Relaxed structures from a DFT study of Cu on Ir's site at the 1/2⟨110⟩ edge dislocation in Ir (Fm-3m)

They can include metastable forms and reference structures, such as a clean host or a free molecule. Learned potentials proposed many of the starting structures, and made any amorphous part.

The defect in the dipole's cell (CuIr743), relaxed in PBEsol with the first 504 atoms held:
744
Lattice="42.242 0 0 0.0701 26.5451 2.3458 0 0 9.383" pbc="T T T"
Ir 19.674 1.133 0.743
Ir 2.668 1.22 0.73
Ir 16.853 1.278 0.72
Ir 5.489 1.352 0.706
Ir 8.315 1.439 0.677
Ir 11.181 1.449 0.669
Ir 14.026 1.4 0.69
Ir 28.224 7.383 0.734
Ir 30.926 7.353 0.733
Ir 33.63 7.372 0.733
Ir 36.332 7.435 0.734
Ir 25.526 7.457 0.736
Ir 39.026 7.532 0.736
Ir 22.84 7.565 0.741
Ir 41.702 7.654 0.747
Ir 36.507 0.834 0.788
Ir 22.484 0.992 0.763
Ir 39.303 0.955 0.769
Ir 42.103 1.085 0.75
Ir 20.177 7.7 0.76
Ir 2.107 7.796 0.775
Ir 17.555 7.863 0.803
Ir 4.707 7.96 0.83
Ir 7.276 8.044 0.896
Ir 9.841 8.022 0.949
Ir 12.414 8.031 0.931
Ir 14.977 8.009 0.867
Ir 6.8 3.602 1.431
Ir 9.733 3.622 1.377
Ir 12.665 3.618 1.392
Ir 26.747 3.003 1.547
Ir 23.969 3.109 1.533
Ir 37.836 3.08 1.538
Ir 21.181 3.238 1.515
Ir 40.616 3.198 1.523
Ir 1.162 3.329 1.503
Ir 18.383 3.382 1.49
Ir 3.962 3.468 1.474
Ir 15.565 3.534 1.456
Ir 37.622 9.698 1.511
Ir 40.283 9.813 1.522
Ir 0.686 9.95 1.541
Ir 21.604 9.854 1.529
Ir 29.52 2.937 1.554
Ir 32.292 2.931 1.555
Ir 35.063 2.984 1.55
Ir 18.97 10.005 1.554
Ir 3.313 10.1 1.57
Ir 5.931 10.223 1.606
Ir 13.737 10.248 1.623
Ir 16.351 10.158 1.589
Ir 8.541 10.271 1.633
Ir 11.137 10.272 1.638
Ir 0.492 16.664 1.564
Ir 3.149 16.787 1.577
Ir 16.514 16.827 1.579
Ir 5.818 16.881 1.584
Ir 8.494 16.936 1.588
Ir 11.169 16.945 1.59
Ir 13.844 16.908 1.586
Ir 8.284 5.759 2.011
Ir 11.192 5.761 1.983
Ir 14.15 5.728 2.069
Ir 17.116 5.632 2.23
Ir 5.264 5.703 2.182
Ir 30.916 5.138 2.314
Ir 25.435 5.249 2.306
Ir 28.178 5.171 2.312
Ir 33.652 5.159 2.313
Ir 36.393 5.227 2.308
Ir 39.138 5.327 2.3
Ir 22.684 5.359 2.296
Ir 41.892 5.447 2.288
Ir 19.923 5.49 2.277
Ir 2.424 5.579 2.26
Ir 38.904 11.98 2.296
Ir 41.544 12.115 2.315
Ir 20.355 12.164 2.323
Ir 1.937 12.261 2.339
Ir 41.312 18.822 2.337
Ir 21.048 25.434 2.341
Ir 40.864 25.39 2.347
Ir 1.424 25.523 2.329
Ir 4.221 25.648 2.309
Ir 18.241 25.573 2.321
Ir 7.017 25.749 2.291
Ir 15.44 25.696 2.301
Ir 9.823 25.798 2.282
Ir 12.638 25.779 2.285
Ir 17.726 12.317 2.352
Ir 4.569 12.395 2.368
Ir 15.094 12.433 2.383
Ir 7.204 12.476 2.398
Ir 9.835 12.503 2.415
Ir 12.462 12.49 2.409
Ir 1.739 18.95 2.353
Ir 17.926 18.993 2.353
Ir 4.428 19.056 2.357
Ir 7.128 19.131 2.358
Ir 15.235 19.091 2.356
Ir 9.832 19.166 2.358
Ir 12.534 19.152 2.358
Ir 6.901 1.404 3.036
Ir 12.611 1.437 3.022
Ir 9.741 1.451 3.015
Ir 37.904 0.892 3.124
Ir 40.702 1.019 3.105
Ir 21.08 1.062 3.099
Ir 1.263 1.153 3.086
Ir 18.266 1.205 3.077
Ir 4.078 1.289 3.065
Ir 15.44 1.345 3.052
Ir 26.874 7.415 3.08
Ir 29.575 7.362 3.079
Ir 32.278 7.357 3.079
Ir 34.981 7.399 3.079
Ir 24.181 7.507 3.083
Ir 37.68 7.48 3.08
Ir 21.505 7.63 3.094
Ir 40.367 7.59 3.086
Ir 0.788 7.722 3.104
Ir 18.86 7.777 3.123
Ir 3.413 7.877 3.145
Ir 40.161 14.284 3.102
Ir 0.554 14.429 3.126
Ir 19.109 14.479 3.132
Ir 3.196 14.561 3.144
Ir 16.465 14.604 3.149
Ir 0.226 21.094 3.146
Ir 2.979 21.211 3.135
Ir 5.723 21.307 3.128
Ir 13.938 21.339 3.125
Ir 16.682 21.254 3.132
Ir 8.463 21.368 3.123
Ir 11.2 21.38 3.123
Ir 16.264 7.949 3.179
Ir 5.994 8.019 3.209
Ir 13.695 8.034 3.247
Ir 5.849 14.661 3.157
Ir 8.505 14.715 3.168
Ir 11.159 14.723 3.171
Ir 13.813 14.687 3.163
Ir 8.557 8.041 3.273
Ir 11.129 8.018 3.297
Ir 8.262 3.624 3.741
Ir 11.193 3.619 3.722
Ir 19.783 3.308 3.849
Ir 2.56 3.398 3.836
Ir 5.374 3.54 3.803
Ir 16.979 3.456 3.82
Ir 14.134 3.597 3.773
Ir 30.906 2.926 3.9
Ir 28.134 2.964 3.897
Ir 33.677 2.951 3.899
Ir 36.449 3.028 3.89
Ir 25.36 3.052 3.886
Ir 39.225 3.137 3.877
Ir 22.576 3.172 3.871
Ir 42.009 3.262 3.859
Ir 36.286 9.652 3.853
Ir 22.928 9.787 3.867
Ir 38.954 9.752 3.861
Ir 20.285 9.927 3.886
Ir 41.608 9.879 3.876
Ir 2.001 10.024 3.9
Ir 17.659 10.085 3.916
Ir 4.623 10.17 3.934
Ir 41.413 16.594 3.9
Ir 1.818 16.728 3.917
Ir 4.482 16.838 3.927
Ir 17.845 16.773 3.92
Ir 7.156 16.914 3.933
Ir 9.832 16.946 3.935
Ir 12.507 16.933 3.934
Ir 15.18 16.873 3.929
Ir 40.962 23.214 3.93
Ir 1.507 23.342 3.911
Ir 18.154 23.39 3.906
Ir 4.286 23.459 3.897
Ir 7.058 23.548 3.886
Ir 15.374 23.501 3.892
Ir 9.83 23.593 3.882
Ir 12.601 23.575 3.884
Ir 15.043 10.213 3.953
Ir 7.238 10.257 3.968
Ir 9.84 10.274 3.984
Ir 12.435 10.265 3.979
Ir 9.744 5.763 4.33
Ir 6.777 5.737 4.43
Ir 12.648 5.752 4.35
Ir 15.676 5.691 4.517
Ir 24.061 5.301 4.647
Ir 37.765 5.274 4.65
Ir 21.305 5.423 4.634
Ir 40.514 5.385 4.641
Ir 1.031 5.513 4.623
Ir 3.833 5.646 4.58
Ir 18.526 5.561 4.604
Ir 5.619 25.703 4.646
Ir 14.04 25.745 4.637
Ir 8.418 25.781 4.63
Ir 11.232 25.798 4.628
Ir 29.547 5.148 4.66
Ir 32.284 5.142 4.66
Ir 26.807 5.205 4.655
Ir 35.022 5.188 4.657
Ir 40.225 12.045 4.651
Ir 0.62 12.187 4.672
Ir 19.04 12.241 4.683
Ir 3.253 12.332 4.699
Ir 5.886 12.443 4.729
Ir 16.41 12.382 4.713
Ir 13.778 12.468 4.744
Ir 0.401 18.888 4.692
Ir 3.081 19.006 4.701
Ir 16.582 19.046 4.701
Ir 5.777 19.098 4.703
Ir 13.885 19.127 4.703
Ir 8.48 19.154 4.704
Ir 11.183 19.165 4.704
Ir 39.46 25.323 4.703
Ir 19.644 25.504 4.677
Ir 42.266 25.457 4.684
Ir 2.823 25.587 4.665
Ir 16.84 25.638 4.656
Ir 8.52 12.495 4.755
Ir 11.148 12.501 4.761
Ir 19.675 1.132 5.434
Ir 42.103 1.085 5.442
Ir 2.668 1.22 5.422
Ir 16.853 1.279 5.411
Ir 5.489 1.353 5.398
Ir 8.315 1.439 5.369
Ir 11.181 1.449 5.36
Ir 14.027 1.4 5.381
Ir 28.224 7.383 5.425
Ir 30.926 7.353 5.424
Ir 33.63 7.372 5.425
Ir 36.332 7.435 5.425
Ir 25.526 7.457 5.427
Ir 39.026 7.532 5.428
Ir 22.84 7.565 5.433
Ir 41.702 7.653 5.439
Ir 36.507 0.834 5.479
Ir 22.484 0.992 5.455
Ir 39.303 0.955 5.46
Ir 20.177 7.7 5.451
Ir 2.107 7.796 5.467
Ir 17.555 7.863 5.494
Ir 4.706 7.96 5.521
Ir 41.478 14.357 5.46
Ir 1.874 14.498 5.481
Ir 17.789 14.546 5.487
Ir 4.521 14.617 5.497
Ir 7.177 14.694 5.509
Ir 9.832 14.725 5.517
Ir 12.485 14.711 5.514
Ir 15.139 14.652 5.502
Ir 41.089 21.03 5.501
Ir 1.604 21.155 5.486
Ir 18.057 21.2 5.483
Ir 4.352 21.263 5.477
Ir 7.094 21.343 5.471
Ir 15.309 21.3 5.474
Ir 9.832 21.38 5.468
Ir 12.568 21.366 5.469
Ir 7.276 8.044 5.588
Ir 9.841 8.022 5.641
Ir 12.414 8.031 5.622
Ir 14.977 8.009 5.559
Ir 15.564 3.534 6.148
Ir 6.8 3.602 6.122
Ir 9.733 3.622 6.068
Ir 12.665 3.618 6.084
Ir 29.52 2.937 6.245
Ir 32.292 2.931 6.246
Ir 26.747 3.003 6.238
Ir 35.063 2.984 6.241
Ir 23.969 3.109 6.225
Ir 37.836 3.08 6.229
Ir 21.181 3.238 6.207
Ir 40.616 3.198 6.214
Ir 1.162 3.329 6.194
Ir 18.384 3.381 6.181
Ir 3.962 3.468 6.166
Ir 37.622 9.698 6.203
Ir 40.283 9.813 6.213
Ir 0.686 9.95 6.232
Ir 21.604 9.854 6.221
Ir 18.97 10.005 6.245
Ir 2.897 23.403 6.249
Ir 16.763 23.449 6.244
Ir 5.673 23.508 6.236
Ir 13.988 23.544 6.232
Ir 8.444 23.577 6.229
Ir 11.215 23.592 6.228
Ir 3.313 10.1 6.262
Ir 5.931 10.223 6.298
Ir 13.737 10.248 6.314
Ir 16.351 10.158 6.28
Ir 8.541 10.271 6.324
Ir 11.137 10.272 6.33
Ir 0.492 16.664 6.256
Ir 3.149 16.787 6.269
Ir 16.514 16.827 6.271
Ir 5.818 16.881 6.276
Ir 8.494 16.936 6.28
Ir 11.169 16.945 6.281
Ir 13.844 16.908 6.277
Ir 39.565 23.145 6.288
Ir 0.115 23.28 6.266
Ir 19.548 23.326 6.261
Ir 8.284 5.759 6.702
Ir 11.192 5.761 6.675
Ir 14.15 5.728 6.76
Ir 17.116 5.632 6.922
Ir 5.264 5.703 6.873
Ir 30.916 5.138 7.006
Ir 25.435 5.249 6.998
Ir 28.178 5.17 7.004
Ir 33.652 5.159 7.005
Ir 36.393 5.227 7
Ir 39.138 5.327 6.992
Ir 22.684 5.359 6.987
Ir 41.892 5.447 6.98
Ir 19.923 5.49 6.968
Ir 2.424 5.579 6.952
Ir 38.904 11.98 6.988
Ir 41.544 12.115 7.006
Ir 20.355 12.164 7.015
Ir 1.936 12.261 7.031
Ir 17.726 12.317 7.043
Ir 41.312 18.822 7.029
Ir 1.739 18.95 7.044
Ir 17.926 18.993 7.044
Ir 4.428 19.056 7.048
Ir 7.128 19.131 7.049
Ir 15.235 19.091 7.048
Ir 9.832 19.166 7.05
Ir 12.534 19.152 7.049
Ir 21.048 25.434 7.033
Ir 40.864 25.39 7.039
Ir 1.424 25.523 7.02
Ir 4.221 25.648 7.001
Ir 18.241 25.573 7.013
Ir 7.017 25.749 6.983
Ir 15.441 25.696 6.992
Ir 9.823 25.798 6.973
Ir 12.638 25.779 6.977
Ir 4.569 12.395 7.059
Ir 15.094 12.433 7.075
Ir 7.204 12.476 7.089
Ir 9.835 12.503 7.106
Ir 12.462 12.49 7.101
Ir 15.44 1.345 7.743
Ir 6.901 1.405 7.728
Ir 12.611 1.437 7.714
Ir 9.741 1.451 7.706
Ir 37.904 0.892 7.816
Ir 40.702 1.019 7.797
Ir 21.08 1.062 7.791
Ir 1.264 1.153 7.778
Ir 18.266 1.205 7.769
Ir 4.078 1.289 7.756
Ir 26.874 7.415 7.772
Ir 29.575 7.362 7.77
Ir 32.278 7.357 7.77
Ir 34.981 7.399 7.771
Ir 24.181 7.507 7.775
Ir 37.68 7.48 7.772
Ir 21.505 7.63 7.786
Ir 40.367 7.59 7.777
Ir 0.788 7.722 7.796
Ir 18.86 7.777 7.815
Ir 3.413 7.877 7.837
Ir 40.161 14.284 7.794
Ir 0.554 14.429 7.817
Ir 19.109 14.479 7.824
Ir 3.196 14.561 7.835
Ir 16.465 14.604 7.841
Ir 5.849 14.661 7.849
Ir 0.226 21.094 7.838
Ir 2.979 21.211 7.827
Ir 5.723 21.307 7.819
Ir 13.938 21.339 7.817
Ir 16.682 21.254 7.824
Ir 8.463 21.368 7.815
Ir 11.2 21.38 7.814
Ir 16.264 7.949 7.87
Ir 5.994 8.019 7.9
Ir 13.695 8.034 7.938
Ir 8.505 14.715 7.86
Ir 11.159 14.723 7.863
Ir 13.813 14.687 7.855
Ir 8.558 8.041 7.964
Ir 11.129 8.018 7.988
Ir 8.262 3.625 8.433
Ir 11.194 3.619 8.413
Ir 19.783 3.308 8.541
Ir 2.56 3.398 8.527
Ir 5.374 3.54 8.494
Ir 16.979 3.456 8.511
Ir 14.134 3.597 8.465
Ir 36.286 9.652 8.545
Ir 30.906 2.926 8.592
Ir 28.134 2.964 8.589
Ir 33.677 2.951 8.591
Ir 36.449 3.028 8.582
Ir 25.359 3.052 8.578
Ir 39.225 3.137 8.568
Ir 22.576 3.172 8.562
Ir 42.009 3.262 8.551
Ir 22.928 9.787 8.558
Ir 38.954 9.752 8.553
Ir 20.285 9.927 8.577
Ir 41.608 9.879 8.567
Ir 2.001 10.024 8.591
Ir 17.659 10.085 8.608
Ir 4.623 10.17 8.625
Ir 15.043 10.213 8.644
Ir 41.413 16.594 8.592
Ir 1.818 16.728 8.609
Ir 4.482 16.838 8.619
Ir 17.845 16.773 8.612
Ir 7.156 16.914 8.624
Ir 9.832 16.946 8.627
Ir 12.507 16.933 8.625
Ir 15.18 16.873 8.62
Ir 40.962 23.214 8.622
Ir 1.507 23.342 8.603
Ir 18.154 23.39 8.598
Ir 4.286 23.459 8.588
Ir 7.058 23.548 8.577
Ir 15.374 23.501 8.583
Ir 9.83 23.593 8.574
Ir 12.601 23.575 8.575
Ir 7.238 10.257 8.659
Ir 9.84 10.274 8.675
Ir 12.435 10.265 8.671
Ir 9.744 5.764 9.022
Ir 12.648 5.752 9.041
Ir 6.776 5.737 9.122
Ir 15.676 5.691 9.209
Ir 26.807 5.205 9.347
Ir 35.022 5.188 9.348
Ir 24.061 5.301 9.339
Ir 37.765 5.274 9.342
Ir 21.305 5.423 9.326
Ir 40.515 5.385 9.332
Ir 1.031 5.513 9.315
Ir 3.833 5.646 9.271
Ir 18.526 5.561 9.295
Ir 40.225 12.045 9.342
Ir 16.84 25.638 9.348
Ir 5.619 25.703 9.337
Ir 14.04 25.745 9.329
Ir 8.418 25.781 9.322
Ir 11.232 25.798 9.319
Ir 29.547 5.148 9.351
Ir 32.284 5.142 9.352
Ir 0.62 12.187 9.363
Ir 19.04 12.241 9.374
Ir 3.253 12.332 9.39
Ir 5.886 12.443 9.421
Ir 16.41 12.382 9.404
Ir 8.52 12.495 9.446
Ir 13.777 12.468 9.436
Ir 0.401 18.888 9.384
Ir 3.081 19.006 9.393
Ir 16.582 19.046 9.392
Ir 5.777 19.098 9.395
Ir 13.885 19.127 9.395
Ir 8.48 19.154 9.395
Ir 11.183 19.165 9.395
Ir 39.46 25.323 9.395
Ir 19.644 25.504 9.369
Ir 42.266 25.457 9.375
Ir 2.823 25.587 9.356
Ir 11.148 12.501 9.452
Ir 41.478 14.357 10.152
Ir 1.874 14.498 10.172
Ir 17.789 14.546 10.179
Ir 4.521 14.617 10.188
Ir 7.177 14.694 10.201
Ir 9.832 14.725 10.209
Ir 12.485 14.711 10.206
Ir 15.139 14.652 10.194
Ir 41.089 21.03 10.192
Ir 1.604 21.155 10.178
Ir 18.057 21.2 10.175
Ir 4.352 21.263 10.168
Ir 7.094 21.343 10.162
Ir 15.309 21.3 10.166
Ir 9.832 21.38 10.16
Ir 12.568 21.366 10.161
Ir 2.897 23.403 10.941
Ir 16.763 23.449 10.936
Ir 5.673 23.508 10.928
Ir 13.988 23.544 10.924
Ir 8.444 23.577 10.92
Ir 11.215 23.592 10.92
Ir 39.565 23.145 10.979
Ir 0.115 23.28 10.957
Ir 19.548 23.326 10.952
Ir 30.898 0.715 0.805
Ir 33.702 0.741 0.8
Ir 28.085 0.761 0.799
Ir 25.287 0.861 0.782
Ir 26.923 9.632 1.509
Ir 29.598 9.579 1.504
Ir 32.274 9.573 1.503
Ir 34.95 9.615 1.506
Ir 24.256 9.727 1.516
Ir 29.656 16.236 1.47
Ir 32.238 16.249 1.453
Ir 27.062 16.292 1.482
Ir 34.849 16.274 1.476
Ir 24.444 16.415 1.522
Ir 37.467 16.375 1.511
Ir 40.093 16.523 1.542
Ir 21.819 16.57 1.551
Ir 19.176 16.712 1.569
Ir 30.943 18.502 2.124
Ir 28.392 18.441 2.226
Ir 33.513 18.471 2.176
Ir 36.084 18.517 2.245
Ir 28.288 11.815 2.276
Ir 30.944 11.788 2.268
Ir 33.597 11.809 2.272
Ir 25.635 11.897 2.288
Ir 36.253 11.873 2.283
Ir 22.99 12.02 2.304
Ir 25.84 18.551 2.264
Ir 23.246 18.719 2.319
Ir 38.674 18.673 2.301
Ir 20.603 18.868 2.342
Ir 32.384 25.049 2.406
Ir 29.521 25.073 2.415
Ir 35.228 25.13 2.392
Ir 26.692 25.152 2.382
Ir 23.863 25.292 2.362
Ir 38.053 25.256 2.367
Ir 29.635 14.01 3.035
Ir 32.262 14.014 3.027
Ir 34.893 14.053 3.047
Ir 29.491 0.729 3.149
Ir 26.685 0.806 3.137
Ir 35.105 0.783 3.14
Ir 23.886 0.925 3.118
Ir 27.005 14.068 3.056
Ir 37.528 14.146 3.075
Ir 24.373 14.182 3.087
Ir 21.743 14.332 3.112
Ir 19.434 21.14 3.143
Ir 32.302 0.722 3.151
Ir 36.879 20.836 3.229
Ir 25.003 20.866 3.207
Ir 22.196 21.008 3.164
Ir 39.703 20.963 3.167
Ir 30.912 20.75 3.437
Ir 28.006 20.77 3.377
Ir 33.904 20.764 3.384
Ir 30.935 9.57 3.849
Ir 30.955 16.239 3.806
Ir 33.549 16.249 3.81
Ir 28.36 16.251 3.824
Ir 36.161 16.313 3.839
Ir 28.26 9.598 3.853
Ir 33.612 9.589 3.85
Ir 25.589 9.676 3.858
Ir 25.749 16.341 3.852
Ir 38.781 16.447 3.873
Ir 23.132 16.492 3.885
Ir 20.498 16.643 3.907
Ir 20.942 23.259 3.925
Ir 32.415 22.876 4.036
Ir 35.342 22.939 3.992
Ir 26.564 22.961 3.979
Ir 23.741 23.116 3.95
Ir 38.166 23.076 3.955
Ir 29.47 22.893 4.051
Ir 29.677 18.477 4.515
Ir 32.237 18.489 4.488
Ir 29.616 11.804 4.613
Ir 32.271 11.792 4.614
Ir 34.925 11.835 4.624
Ir 26.961 11.851 4.628
Ir 37.579 11.922 4.635
Ir 24.311 11.954 4.642
Ir 27.126 18.492 4.581
Ir 34.804 18.479 4.551
Ir 24.548 18.633 4.639
Ir 37.376 18.589 4.619
Ir 21.672 12.091 4.659
Ir 21.93 18.797 4.677
Ir 39.987 18.75 4.669
Ir 19.269 18.934 4.696
Ir 28.101 25.104 4.745
Ir 33.808 25.083 4.748
Ir 25.277 25.219 4.718
Ir 36.642 25.189 4.723
Ir 22.452 25.365 4.697
Ir 30.96 25.056 4.762
Ir 28.32 14.036 5.391
Ir 30.95 14.01 5.374
Ir 33.577 14.03 5.38
Ir 25.689 14.12 5.416
Ir 36.211 14.092 5.407
Ir 38.845 14.213 5.435
Ir 23.059 14.258 5.446
Ir 30.894 0.716 5.497
Ir 33.706 0.746 5.494
Ir 28.088 0.76 5.491
Ir 25.286 0.862 5.473
Ir 20.428 14.408 5.469
Ir 23.598 20.939 5.53
Ir 38.301 20.897 5.533
Ir 20.814 21.075 5.498
Ir 26.446 20.812 5.614
Ir 35.393 20.794 5.66
Ir 29.502 20.747 5.795
Ir 32.406 20.754 5.772
Ir 26.923 9.632 6.2
Ir 29.598 9.581 6.195
Ir 32.275 9.574 6.194
Ir 34.949 9.617 6.197
Ir 24.257 9.728 6.208
Ir 29.66 16.248 6.162
Ir 32.25 16.244 6.156
Ir 27.057 16.292 6.187
Ir 34.852 16.274 6.169
Ir 24.445 16.417 6.217
Ir 37.47 16.375 6.202
Ir 40.094 16.522 6.234
Ir 21.818 16.57 6.244
Ir 19.175 16.712 6.261
Ir 25.148 23.043 6.311
Ir 36.76 23.005 6.315
Ir 22.341 23.189 6.282
Ir 27.999 22.9 6.356
Ir 30.957 22.89 6.402
Ir 33.887 22.898 6.367
Ir 30.958 18.514 6.824
Ir 28.419 18.468 6.899
Ir 33.517 18.474 6.867
Ir 36.086 18.52 6.932
Ir 28.288 11.813 6.968
Ir 30.943 11.787 6.959
Ir 33.594 11.817 6.966
Ir 25.638 11.906 6.983
Ir 36.252 11.874 6.975
Ir 22.991 12.021 6.996
Ir 25.853 18.555 6.958
Ir 23.249 18.719 7.005
Ir 38.674 18.674 6.994
Ir 20.606 18.868 7.035
Ir 29.519 25.068 7.099
Ir 32.392 25.067 7.108
Ir 35.228 25.131 7.08
Ir 26.69 25.155 7.078
Ir 23.861 25.293 7.053
Ir 38.052 25.255 7.058
Ir 29.636 14.017 7.724
Ir 32.261 14.018 7.72
Ir 27.006 14.07 7.747
Ir 34.894 14.056 7.739
Ir 29.49 0.73 7.843
Ir 32.301 0.719 7.841
Ir 26.687 0.805 7.828
Ir 35.107 0.784 7.833
Ir 23.885 0.925 7.81
Ir 37.528 14.148 7.767
Ir 24.374 14.187 7.779
Ir 21.745 14.334 7.804
Ir 19.434 21.139 7.835
Ir 36.89 20.834 7.913
Ir 25.018 20.87 7.909
Ir 22.2 21.007 7.855
Ir 39.703 20.964 7.86
Ir 27.963 20.769 8.051
Ir 30.968 20.759 8.142
Ir 33.858 20.766 8.096
Ir 28.26 9.598 8.544
Ir 30.936 9.57 8.54
Ir 33.612 9.589 8.541
Ir 25.588 9.675 8.548
Ir 28.365 16.236 8.514
Ir 30.945 16.231 8.497
Ir 33.544 16.255 8.501
Ir 36.158 16.316 8.53
Ir 25.758 16.351 8.545
Ir 23.135 16.494 8.576
Ir 38.778 16.45 8.566
Ir 20.5 16.645 8.6
Ir 23.743 23.116 8.642
Ir 38.166 23.078 8.647
Ir 20.943 23.259 8.616
Ir 29.46 22.868 8.729
Ir 32.425 22.898 8.75
Ir 35.335 22.934 8.678
Ir 26.567 22.971 8.678
Cu 29.687 18.476 9.192
Ir 32.201 18.484 9.191
Ir 34.782 18.482 9.24
Ir 26.961 11.85 9.32
Ir 29.615 11.8 9.308
Ir 32.27 11.792 9.306
Ir 34.925 11.836 9.315
Ir 37.579 11.922 9.326
Ir 24.31 11.953 9.333
Ir 27.177 18.497 9.277
Ir 24.572 18.636 9.328
Ir 37.361 18.593 9.312
Ir 21.672 12.09 9.35
Ir 21.947 18.799 9.37
Ir 39.986 18.751 9.36
Ir 19.271 18.934 9.387
Ir 28.108 25.103 9.436
Ir 33.816 25.088 9.443
Ir 25.273 25.222 9.411
Ir 36.64 25.188 9.414
Ir 22.453 25.364 9.388
Ir 30.944 25.057 9.45
Ir 28.321 14.035 10.08
Ir 30.949 14.009 10.065
Ir 33.576 14.029 10.072
Ir 25.689 14.118 10.108
Ir 36.21 14.094 10.099
Ir 38.844 14.214 10.127
Ir 23.06 14.257 10.137
Ir 20.428 14.408 10.16
Ir 23.598 20.936 10.218
Ir 38.3 20.897 10.227
Ir 20.813 21.074 10.188
Ir 26.474 20.813 10.321
Ir 35.429 20.789 10.329
Ir 29.449 20.718 10.422
Ir 32.378 20.75 10.484
Ir 25.147 23.04 11.003
Ir 36.76 23.008 11.007
Ir 22.342 23.188 10.973
Ir 28.018 22.904 11.054
Ir 30.906 22.879 11.084
Ir 33.908 22.885 11.057
